Relaxed structures: Pnma MoO3(100) on Fm-3m TmN(100)

4 cells of MoO3(100) on 5 of TmN(100), with [001] along [01-3]; the film is strained by +2.4% and −3.2% in the plane and −0.2% along its normal. The learned potential PET-MAD placed the film on the substrate, for up to three pairs of terminations. DFT then relaxed up to 6 Å on each side of the interface, with the rest of the substrate held and the rest of the film rigid, and the same atoms of each slab alone.

The interface (24 Mo, 50 N, 72 O and 50 Tm atoms), relaxed in r2SCAN+rVV10:
196
Lattice="3.3775 6.755 0 -6.755 3.3775 0 0 0 57.6" pbc="T T F"
Tm -1.689 1.687 6.782
N -3.381 3.375 6.834
N -0.003 3.375 6.834
Tm -5.066 5.064 6.782
Tm -1.689 5.064 6.782
Tm 1.689 5.064 6.782
N -3.381 6.753 6.834
N -0.003 6.753 6.834
N 3.374 6.753 6.834
Tm -1.689 8.442 6.782
N -1.692 1.689 9.184
Tm -6.754 3.377 9.203
Tm -3.376 3.377 9.203
Tm 0.001 3.377 9.203
N -5.069 5.067 9.184
N -1.692 5.067 9.184
N 1.686 5.067 9.184
Tm -3.376 6.754 9.203
Tm 0.001 6.754 9.203
N -1.692 8.444 9.184
N 0 0 11.695
Tm -1.689 1.689 11.695
N -3.377 3.377 11.695
N 0 3.378 11.695
Tm -5.066 5.066 11.695
Tm -1.689 5.066 11.695
Tm 1.689 5.066 11.695
N -3.377 6.755 11.695
N 0 6.755 11.695
Tm -1.689 8.444 11.695
Tm 0 0 14.083
N -1.689 1.689 14.083
Tm -3.377 3.377 14.083
Tm 0 3.378 14.083
N -5.066 5.066 14.083
N -1.689 5.066 14.083
N 1.689 5.066 14.083
Tm -3.377 6.755 14.083
Tm 0 6.755 14.083
N -1.689 8.444 14.083
N 0 0 16.471
Tm -1.689 1.689 16.471
N -3.377 3.377 16.471
N 0 3.378 16.471
Tm -5.066 5.066 16.471
Tm -1.689 5.066 16.471
Tm 1.689 5.066 16.471
N -3.377 6.755 16.471
N 0 6.755 16.471
Tm -1.689 8.444 16.471
Tm 0 0 18.859
N -1.689 1.689 18.859
Tm -3.377 3.377 18.859
Tm 0 3.378 18.859
N -5.066 5.066 18.859
N -1.689 5.066 18.859
N 1.689 5.066 18.859
Tm -3.377 6.755 18.859
Tm 0 6.755 18.859
N -1.689 8.444 18.859
N 0 0 21.247
Tm -1.689 1.689 21.247
N -3.377 3.377 21.247
N 0 3.378 21.247
Tm -5.066 5.066 21.247
Tm -1.689 5.066 21.247
Tm 1.689 5.066 21.247
N -3.377 6.755 21.247
N 0 6.755 21.247
Tm -1.689 8.444 21.247
Tm 0 0 23.636
N -1.689 1.689 23.636
Tm -3.377 3.377 23.636
Tm 0 3.378 23.636
N -5.066 5.066 23.636
N -1.689 5.066 23.636
N 1.689 5.066 23.636
Tm -3.377 6.755 23.636
Tm 0 6.755 23.636
N -1.689 8.444 23.636
Tm -1.689 1.689 26.047
N -3.37 3.38 26.001
N 0.001 3.368 26.001
Tm -5.075 5.056 26.035
Tm -1.68 5.057 26.034
Tm 1.68 5.076 26.035
N -3.378 6.755 26.033
N -0.002 6.765 26.001
N 3.369 6.754 26
Tm -1.682 8.455 26.035
N -1.69 1.689 28.293
N -5.025 5.039 28.274
N 1.655 5.031 28.273
N -1.653 5.104 28.271
N -1.731 8.474 28.274
Tm -3.378 6.755 28.367
Tm -3.366 3.392 28.483
Tm 0.016 3.365 28.477
Tm 3.364 6.74 28.491
Tm -0.016 6.768 28.475
O 0.478 2.624 30.641
O -2.776 4.034 30.638
O 2.762 6.103 30.65
O -0.504 7.495 30.642
Mo 0.714 2.553 32.346
Mo -2.655 4.202 32.345
Mo 2.605 5.867 32.348
Mo -0.763 7.517 32.343
O 1.697 4.242 32.382
O -1.714 5.889 32.4
O 0.005 0.881 32.632
O -3.401 2.497 32.629
O -4.272 5.096 32.779
O -2.507 8.403 32.786
O -0.901 3.426 32.864
O 0.884 6.71 32.864
O 2.549 5.895 34.647
O 0.834 2.584 34.653
O -2.569 4.251 34.657
O -0.835 7.571 34.658
O -1.676 1.716 34.925
O -5.093 3.371 34.915
O -0.003 5.103 34.934
O -3.385 6.74 34.916
Mo -0.814 3.546 35.183
Mo -4.327 4.96 35.182
Mo 0.94 6.887 35.183
Mo -2.573 8.301 35.182
O -0.853 3.383 36.843
O -4.23 5.071 36.843
O 0.836 6.76 36.843
O -2.542 8.449 36.843
O -0.009 0.849 37.429
O -3.387 2.538 37.429
O 1.68 4.227 37.429
O -1.698 5.915 37.429
Mo 0.034 0.941 39.098
Mo -3.343 2.63 39.098
Mo 1.723 4.318 39.098
Mo -1.654 6.007 39.098
O 0.776 2.526 39.37
O -2.601 4.215 39.37
O 2.465 5.904 39.37
O -0.913 7.592 39.37
O -1.768 1.615 39.585
O -5.145 3.304 39.585
O -0.079 4.992 39.585
O -3.456 6.681 39.585
O -0.08 0.758 41.477
O -3.458 2.447 41.477
O 1.608 4.135 41.477
O -1.769 5.824 41.477
O -0.942 3.228 41.69
O -4.319 4.917 41.69
O 0.747 6.605 41.69
O -2.63 8.294 41.69
Mo -1.876 1.428 41.965
Mo -5.253 3.117 41.965
Mo -0.187 4.806 41.965
Mo -3.565 6.495 41.965
O -1.829 1.518 43.634
O -5.207 3.207 43.634
O -0.14 4.896 43.634
O -3.518 6.584 43.634
O 0.703 2.362 44.222
O -2.675 4.05 44.222
O 2.392 5.739 44.222
O -0.986 7.428 44.222
Mo 0.659 2.278 45.889
Mo -2.718 3.967 45.889
Mo 2.348 5.656 45.889
Mo -1.03 7.344 45.889
O -0.125 0.717 46.176
O -3.502 2.406 46.176
O 1.564 4.095 46.176
O -1.813 5.783 46.176
O -0.945 3.294 46.368
O -4.322 4.982 46.368
O 0.744 6.671 46.368
O -2.633 8.36 46.368
O 0.734 2.437 48.286
O -2.643 4.126 48.286
O 2.423 5.814 48.286
O -0.955 7.503 48.286
O -1.787 1.655 48.498
O -5.165 3.343 48.498
O -0.098 5.032 48.498
O -3.476 6.721 48.498
Mo -0.833 3.442 48.781
Mo -4.21 5.13 48.781
Mo 0.856 6.819 48.781
Mo -2.521 8.508 48.781
O -0.876 3.356 50.441
O -4.253 5.045 50.441
O 0.813 6.734 50.441
O -2.565 8.423 50.441

The strained slab of Pnma MoO3(100) alone (24 Mo and 72 O atoms), relaxed in r2SCAN+rVV10:
96
Lattice="3.3775 6.755 0 -6.755 3.3775 0 0 0 33.6" pbc="T T F"
O 0.831 2.874 6.959
O -2.547 4.561 6.959
O 2.717 6.153 6.959
O -0.66 7.841 6.959
Mo 0.871 2.964 8.621
Mo -2.508 4.651 8.621
Mo 2.765 6.239 8.621
Mo -0.613 7.926 8.621
O 0.076 1.098 8.894
O -3.306 2.786 8.896
O 1.749 4.483 8.895
O -1.626 6.169 8.893
O -0.84 3.599 9.114
O -4.22 5.285 9.113
O 0.92 6.936 9.113
O -2.455 8.629 9.114
O 0.868 2.736 11.02
O -2.508 4.427 11.02
O 2.596 6.097 11.021
O -0.782 7.784 11.021
O -1.676 1.833 11.223
O -5.054 3.522 11.223
O 0.019 5.208 11.223
O -3.359 6.897 11.223
Mo -0.948 3.419 11.507
Mo -4.325 5.107 11.507
Mo 0.857 6.738 11.507
Mo -2.521 8.427 11.507
O -0.847 3.478 13.172
O -4.225 5.167 13.172
O 0.841 6.856 13.172
O -2.536 8.545 13.172
O -0.004 0.945 13.758
O -3.381 2.634 13.758
O 1.685 4.323 13.758
O -1.692 6.011 13.758
Mo 0.04 1.037 15.427
Mo -3.337 2.726 15.427
Mo 1.729 4.414 15.427
Mo -1.649 6.103 15.427
O 0.782 2.622 15.699
O -2.596 4.311 15.699
O 2.47 6 15.699
O -0.907 7.688 15.699
O -1.762 1.711 15.914
O -5.139 3.4 15.914
O -0.073 5.088 15.914
O -3.451 6.777 15.914
O -0.075 0.854 17.805
O -3.452 2.543 17.805
O 1.614 4.231 17.805
O -1.764 5.92 17.805
O -0.936 3.324 18.019
O -4.313 5.012 18.019
O 0.753 6.701 18.019
O -2.625 8.39 18.019
Mo -1.87 1.524 18.294
Mo -5.248 3.213 18.294
Mo -0.182 4.902 18.294
Mo -3.559 6.591 18.294
O -1.823 1.614 19.963
O -5.201 3.303 19.963
O -0.135 4.992 19.963
O -3.512 6.68 19.963
O 0.708 2.458 20.551
O -2.669 4.146 20.551
O 2.397 5.835 20.551
O -0.98 7.524 20.551
Mo 0.665 2.374 22.218
Mo -2.713 4.063 22.218
Mo 2.353 5.752 22.218
Mo -1.024 7.44 22.218
O -0.119 0.813 22.505
O -3.497 2.502 22.505
O 1.57 4.191 22.505
O -1.808 5.879 22.505
O -0.939 3.39 22.697
O -4.316 5.078 22.697
O 0.75 6.767 22.697
O -2.628 8.456 22.697
O 0.74 2.533 24.615
O -2.638 4.222 24.615
O 2.429 5.91 24.615
O -0.949 7.599 24.615
O -1.782 1.751 24.827
O -5.159 3.439 24.827
O -0.093 5.128 24.827
O -3.47 6.817 24.827
Mo -0.827 3.538 25.11
Mo -4.205 5.226 25.11
Mo 0.862 6.915 25.11
Mo -2.516 8.604 25.11
O -0.87 3.452 26.77
O -4.248 5.141 26.77
O 0.818 6.83 26.77
O -2.559 8.519 26.77
